Relaxed surfaces of SnGa6O10F2 (C2/m)

Miller indices refer to the conventional cell with roughly a = 14.2 Å, b = 3.1 Å, c = 10.4 Å, beta = 107.0°. A slab's termination, or an adsorbate's site, needn't be the most stable one. Unless it was free, the lattice is the bulk crystal's, which may come from another functional.

A (201) slab (6 F, 18 Ga, 30 O and 3 Sn atoms), relaxed in r2SCAN+rVV10:
57
Lattice="3.1088 0 0 -1.5544 14.0041 0 0 0 30.0927" pbc="T T F"
O 1.554 13.115 7.273
Ga 0 13.156 8.109
F 1.554 6.861 8.32
O 0 9.098 8.976
Ga 1.554 10.195 9.258
O 0 11.553 9.252
O 1.554 0.546 9.431
Ga 0 7.253 9.485
O 0 5.245 9.785
O 0 2.72 10.268
Sn 1.554 4.046 10.259
Ga 0 0.755 10.458
O 1.554 7.474 10.713
O 1.554 10.451 11.192
Ga 0 11.933 11.191
O 1.554 13.038 11.218
F 1.554 1.271 12.024
Ga 1.554 8.753 12.011
O 1.554 4.316 12.259
O 0 8.617 13.002
F 0 11.826 13.171
Ga 0 4.181 13.273
Ga 1.554 1.121 13.976
O 0 2.528 14.087
O 1.554 13.999 14.074
O 0 5.607 14.39
Ga 1.554 12.179 14.582
O 1.554 10.286 14.739
Sn 0 9.001 15.046
O 1.554 7.717 15.353
Ga 1.554 5.824 15.511
O 0 12.396 15.703
O 1.554 1.471 16.006
O 1.554 4.004 16.019
Ga 0 2.877 16.117
Ga 0 13.822 16.82
F 0 6.177 16.922
O 0 9.385 17.09
O 1.554 13.686 17.834
F 0 2.727 18.069
Ga 1.554 9.25 18.082
O 1.554 4.965 18.875
Ga 0 6.069 18.902
O 1.554 7.552 18.901
O 1.554 10.529 19.38
Ga 1.554 3.244 19.635
O 1.554 1.278 19.825
Sn 1.554 13.956 19.834
O 0 12.758 20.308
Ga 0 10.749 20.608
O 0 3.453 20.662
O 0 6.449 20.841
Ga 1.554 7.808 20.835
O 0 8.905 21.117
F 1.554 11.141 21.773
Ga 0 4.847 21.984
O 1.554 4.888 22.82

A (20-1) slab (4 F, 12 Ga, 20 O and 2 Sn atoms), relaxed in r2SCAN+rVV10:
38
Lattice="3.1088 0 0 1.5544 10.7555 0 0 0 30.01" pbc="T T F"
F 3.109 2.599 7.238
Ga 1.554 1.939 8.323
O 3.109 0.9 8.887
O 1.554 3.199 9.681
Ga 3.109 0.048 10.547
O 1.554 7.207 10.668
O 3.109 9.868 10.657
Ga 3.109 3.271 10.838
Sn 3.109 7.946 11.642
O 3.109 1.549 11.711
O 1.554 3.781 12.067
O 1.554 8.801 12.767
O 3.109 6.21 12.924
Ga 1.554 1.975 13.143
Ga 1.554 5.303 13.211
F 1.554 0.119 13.627
O 3.109 2.441 14.113
Ga 1.554 9.506 14.472
O 1.554 4.595 14.898
O 3.109 8.592 15.112
Ga 3.109 3.682 15.538
O 1.554 10.746 15.897
F 1.554 2.313 16.383
Ga 3.109 7.884 16.799
Ga 1.554 0.456 16.867
O 1.554 6.977 17.086
O 3.109 4.386 17.243
O 3.109 9.407 17.943
O 3.109 0.882 18.299
Sn 1.554 5.241 18.368
Ga 1.554 9.916 19.172
O 3.109 5.98 19.342
O 1.554 3.319 19.353
Ga 3.109 2.384 19.463
O 3.109 9.988 20.329
O 3.109 1.532 21.123
Ga 1.554 0.492 21.687
F 1.554 10.588 22.772

A (100) slab (4 F, 12 Ga, 20 O and 2 Sn atoms), relaxed in r2SCAN+rVV10 with the first 19 atoms held:
38
Lattice="3.1088 0 0 0 10.293 0 0 0 28.5611" pbc="T T F"
Ga 0 3.281 11.465
O 0 5.169 11.457
O 1.554 9.597 11.985
Ga 1.554 6.374 12.206
O 1.554 2.662 12.268
O 0 7.379 12.729
Ga 0 9.236 13.075
O 0 0.684 13.874
F 1.554 5.331 13.932
Sn 1.554 1.954 14.251
O 0 3.223 14.629
F 1.554 8.87 14.57
Ga 0 4.964 15.428
O 0 6.821 15.773
O 1.554 1.245 16.235
Ga 1.554 7.826 16.297
O 1.554 4.603 16.518
Ga 0 0.626 17.038
O 0 9.031 17.046
F 0 3.121 7.331
Ga 1.554 3.296 8.569
O 1.554 5.128 8.827
O 0 9.391 9.382
O 0 2.837 9.683
Ga 0 5.985 9.669
Ga 1.554 9.077 10.192
O 1.554 7.076 10.313
Ga 1.554 5.258 18.228
O 1.554 7.124 18.2
O 0 1.001 18.8
Ga 0 8.405 18.893
O 0 4.73 19.056
O 1.554 9.129 19.659
Ga 1.554 0.755 20.031
O 1.554 2.588 20.571
Sn 0 3.891 20.968
F 0 0.472 21.225
O 1.554 4.937 21.635

A (001) slab (4 F, 12 Ga, 20 O and 2 Sn atoms), relaxed in r2SCAN+rVV10 with the first 22 atoms held:
38
Lattice="3.1088 0 0 -1.5544 7.0676 0 0 0 33.9505" pbc="T T F"
O 1.554 2.808 11.545
O 0 5.271 11.94
F 0 0.627 12.469
Ga 1.554 1.963 13.234
Ga 0 4.757 13.757
O 0 2.91 13.883
O 1.554 5.357 14.573
O 1.554 0.714 14.687
Sn 0 0 15.803
O 0 6.354 16.918
O 0 1.71 17.032
O 1.554 4.157 17.722
Ga 1.554 2.311 17.848
Ga 0 5.105 18.371
F 1.554 6.441 19.136
O 1.554 1.797 19.666
O 0 4.26 20.06
Ga 0 0.744 20.616
Ga 1.554 3.478 20.881
O 0 7.03 21.437
O 0 2.426 21.832
F 1.554 4.849 22.361
O 0 4.707 7.27
O 0 0.131 7.907
Ga 1.554 5.21 7.933
Ga 1.554 0.845 8.676
F 0 2.281 9.176
O 1.554 4.697 9.829
O 1.554 0.056 10.3
Ga 0 3.638 10.718
Ga 1.554 6.285 11.053
Ga 0 6.176 23.107
Ga 0 1.882 23.61
O 0 0.064 23.723
O 1.554 2.477 24.417
O 0 4.979 24.553
Sn 1.554 4.131 25.65
O 0 3.739 26.809

A (201) slab (10 F, 30 Ga, 50 O and 5 Sn atoms), relaxed in r2SCAN+rVV10 with the first 37 atoms held:
95
Lattice="3.1088 0 0 -1.5544 14.0041 0 0 0 40.0773" pbc="T T F"
O 1.554 7.708 15.332
Ga 1.554 5.798 15.478
O 0 12.417 15.743
O 1.554 1.457 16.035
Ga 0 2.873 16.106
O 1.554 4.007 16.076
F 0 6.203 16.963
Ga 0 13.813 16.958
O 0 9.344 17.125
O 1.554 13.662 17.96
F 0 2.799 18.122
Ga 1.554 9.192 18.127
O 1.554 4.995 19.009
Ga 0 6.128 18.979
O 1.554 7.545 19.05
O 1.554 10.588 19.342
Ga 1.554 3.203 19.607
O 1.554 1.293 19.753
Sn 0 0 20.039
O 0 12.711 20.324
Ga 0 10.801 20.47
O 0 3.416 20.736
O 0 6.46 21.027
Ga 1.554 7.876 21.098
O 0 9.009 21.069
Ga 0 4.812 21.95
F 1.554 11.206 21.956
O 0 0.342 22.117
O 1.554 4.661 22.953
Ga 1.554 0.191 23.119
F 1.554 7.801 23.114
O 0 9.998 24.001
Ga 1.554 11.131 23.972
O 0 12.547 24.042
O 1.554 1.587 24.334
Ga 0 8.206 24.6
O 0 6.296 24.745
O 1.554 13.103 7.306
Ga 0 13.148 8.143
F 1.554 6.868 8.33
O 0 9.098 9.006
Ga 1.554 10.2 9.289
O 0 11.551 9.29
O 1.554 0.537 9.465
Ga 0 7.252 9.497
O 0 5.236 9.778
Sn 1.554 4.035 10.245
O 0 2.712 10.276
Ga 0 0.744 10.494
O 1.554 7.459 10.731
O 1.554 10.443 11.223
Ga 0 11.926 11.238
O 1.554 13.029 11.254
Ga 1.554 8.741 12.025
F 1.554 1.274 12.053
O 1.554 4.303 12.249
O 0 8.617 13.019
F 0 11.809 13.212
Ga 0 4.15 13.251
Ga 1.554 1.086 14.018
O 0 2.525 14.111
O 1.554 13.988 14.077
O 0 5.574 14.382
Ga 1.554 12.188 14.646
O 1.554 10.288 14.797
Sn 0 8.999 15.061
Sn 1.554 5.005 25.016
O 0 3.716 25.28
Ga 0 1.817 25.431
O 1.554 8.431 25.696
O 0 0.016 26
O 1.554 11.479 25.967
Ga 0 12.918 26.06
Ga 1.554 9.854 26.827
F 1.554 2.195 26.865
O 1.554 5.387 27.058
O 0 9.701 27.829
F 0 12.73 28.024
Ga 0 5.263 28.052
O 0 0.975 28.823
Ga 1.554 2.078 28.84
O 0 3.561 28.854
O 0 6.545 29.347
Ga 1.554 13.261 29.584
Sn 0 9.969 29.832
O 1.554 11.293 29.802
O 1.554 8.768 30.299
Ga 1.554 6.752 30.58
O 0 13.467 30.613
O 1.554 2.453 30.787
Ga 0 3.804 30.788
O 1.554 4.906 31.071
F 0 7.137 31.747
Ga 1.554 0.856 31.934
O 0 0.901 32.771
